Relaxed structures: CaPd2In7

Films of CaPd2In7 with (100) faces were cut to different thicknesses. Each has the bulk's composition, and bare surfaces. Indices refer to the conventional cell of the ordered crystal (I4/mmm). The in-plane lattice was held at the bulk's, and all atoms relaxed.

CaPd2In7 (I4/mmm), relaxed in PBEsol:
{"group": "I4/mmm", "cell": {"a": 4.597, "c": 21.419}, "sites": [["Ca", "2a", 0, 0, 0], ["In", "2b", 0, 0, 0.5], ["In", "4d", 0, 0.5, 0.25], ["In", "8g", 0, 0.5, 0.1057], ["Pd", "4e", 0, 0, 0.174]]}

The (100) surface of CaPd2In7 (I4/mmm), 4.6 Å film, relaxed in r2SCAN:
20
Lattice="21.5782 0 0 0 4.635 0 0 0 15.2985" pbc="T T F"
Ca 10.789 2.317 5.957
In 8.432 0 6.236
In 13.146 0 6.236
In 2.157 0 6.568
In 5.45 0 6.614
In 16.128 0 6.614
In 19.421 0 6.568
Pd 7.048 2.317 6.559
Pd 14.53 2.317 6.559
In 0 2.317 6.872
In 10.789 0 8.426
Pd 3.741 0 8.739
Pd 17.837 0 8.739
In 5.339 2.317 8.685
In 8.632 2.317 8.73
In 12.946 2.317 8.73
In 16.239 2.317 8.685
In 2.357 2.317 9.063
In 19.221 2.317 9.063
Ca 0 0 9.342

The (100) surface of CaPd2In7 (I4/mmm), 4.6 Å film, relaxed in PBEsol:
20
Lattice="21.4185 0 0 0 4.5971 0 0 0 15.2985" pbc="T T F"
Ca 10.709 2.299 5.987
In 8.405 0 6.293
In 13.013 0 6.293
In 2.124 0 6.54
In 19.295 0 6.54
In 5.434 0 6.622
In 15.984 0 6.622
Pd 7.016 2.299 6.591
Pd 14.402 2.299 6.591
In 0 2.299 6.816
In 10.709 0 8.482
Pd 3.693 0 8.708
Pd 17.726 0 8.708
In 5.275 2.299 8.677
In 16.143 2.299 8.677
In 8.586 2.299 8.758
In 12.833 2.299 8.758
In 2.304 2.299 9.005
In 19.115 2.299 9.005
Ca 0 0 9.312

The (100) surface of CaPd2In7 (I4/mmm), 6.9 Å film, relaxed in r2SCAN:
30
Lattice="21.5782 0 0 0 4.635 0 0 0 17.597" pbc="T T F"
In 2.252 0 6.318
In 19.326 0 6.318
Ca 10.789 2.317 6.281
In 8.432 0 6.38
In 13.146 0 6.38
In 0 2.317 6.357
In 5.374 0 6.644
In 16.204 0 6.644
Pd 7.005 2.317 6.672
Pd 14.574 2.317 6.672
Ca 0 0 8.799
Pd 3.598 0 8.799
In 10.789 0 8.799
Pd 17.98 0 8.799
In 2.192 2.317 8.799
In 5.252 2.317 8.799
In 8.599 2.317 8.799
In 12.979 2.317 8.799
In 16.326 2.317 8.799
In 19.387 2.317 8.799
Pd 7.005 2.317 10.925
Pd 14.574 2.317 10.925
In 5.374 0 10.953
In 16.204 0 10.953
In 8.432 0 11.217
In 13.146 0 11.217
In 0 2.317 11.24
In 2.252 0 11.279
In 19.326 0 11.279
Ca 10.789 2.317 11.316

The (100) surface of CaPd2In7 (I4/mmm), 6.9 Å film, relaxed in PBEsol:
30
Lattice="21.4185 0 0 0 4.5971 0 0 0 17.597" pbc="T T F"
In 2.23 0 6.346
In 19.188 0 6.346
Ca 10.709 2.299 6.316
In 8.391 0 6.419
In 13.028 0 6.419
In 0 2.299 6.378
In 5.347 0 6.644
In 16.072 0 6.644
Pd 6.955 2.299 6.668
Pd 14.463 2.299 6.668
Ca 0 0 8.799
Pd 3.585 0 8.799
In 10.709 0 8.799
Pd 17.834 0 8.799
In 2.177 2.299 8.799
In 5.228 2.299 8.799
In 8.534 2.299 8.799
In 12.884 2.299 8.799
In 16.19 2.299 8.799
In 19.242 2.299 8.799
Pd 6.955 2.299 10.929
Pd 14.463 2.299 10.929
In 5.347 0 10.953
In 16.072 0 10.953
In 8.391 0 11.178
In 13.028 0 11.178
In 0 2.299 11.219
In 2.23 0 11.251
In 19.188 0 11.251
Ca 10.709 2.299 11.281

The (100) surface of CaPd2In7 (I4/mmm), 9.2 Å film, relaxed in r2SCAN:
40
Lattice="21.5782 0 0 0 4.635 0 0 0 19.8955" pbc="T T F"
In 8.342 0 6.14
In 13.237 0 6.14
Ca 10.789 2.317 6.121
In 2.215 0 6.406
In 19.363 0 6.406
In 0 2.317 6.53
In 5.312 0 6.644
In 16.266 0 6.644
Pd 6.899 2.317 6.578
Pd 14.679 2.317 6.578
In 10.789 0 8.523
In 8.549 2.317 8.621
In 13.029 2.317 8.621
In 5.312 2.317 8.845
In 16.267 2.317 8.845
Pd 3.645 0 8.914
Pd 17.933 0 8.914
In 2.236 2.317 8.875
In 19.342 2.317 8.875
Ca 0 0 8.978
Ca 10.789 2.317 10.918
In 8.553 0 11.02
In 13.025 0 11.02
Pd 7.144 2.317 10.982
Pd 14.434 2.317 10.982
In 5.478 0 11.05
In 16.101 0 11.05
In 2.24 0 11.275
In 19.338 0 11.275
In 0 2.317 11.372
Pd 3.89 0 13.317
Pd 17.688 0 13.317
In 5.477 2.317 13.251
In 16.101 2.317 13.251
In 10.789 0 13.365
In 8.574 2.317 13.489
In 13.004 2.317 13.489
Ca 0 0 13.775
In 2.447 2.317 13.756
In 19.131 2.317 13.756

The (100) surface of CaPd2In7 (I4/mmm), 9.2 Å film, relaxed in PBEsol:
40
Lattice="21.4185 0 0 0 4.5971 0 0 0 19.8955" pbc="T T F"
In 8.311 0 6.225
In 13.107 0 6.225
Ca 10.709 2.299 6.173
In 2.193 0 6.441
In 19.226 0 6.441
In 0 2.299 6.538
Pd 6.856 2.299 6.591
Pd 14.562 2.299 6.591
In 5.287 0 6.654
In 16.132 0 6.654
In 10.709 0 8.542
In 8.486 2.299 8.643
In 12.933 2.299 8.643
Pd 3.622 0 8.906
Pd 17.797 0 8.906
In 2.21 2.299 8.887
In 5.278 2.299 8.852
In 16.14 2.299 8.852
In 19.209 2.299 8.887
Ca 0 0 8.991
Ca 10.709 2.299 10.904
In 5.431 0 11.044
In 8.5 0 11.009
In 12.919 0 11.009
In 15.988 0 11.044
Pd 7.088 2.299 10.99
Pd 14.331 2.299 10.99
In 2.223 0 11.253
In 19.195 0 11.253
In 0 2.299 11.354
In 5.422 2.299 13.241
In 15.996 2.299 13.241
Pd 3.853 0 13.304
Pd 17.565 0 13.304
In 10.709 0 13.358
In 8.516 2.299 13.455
In 12.902 2.299 13.455
Ca 0 0 13.722
In 2.398 2.299 13.671
In 19.02 2.299 13.671
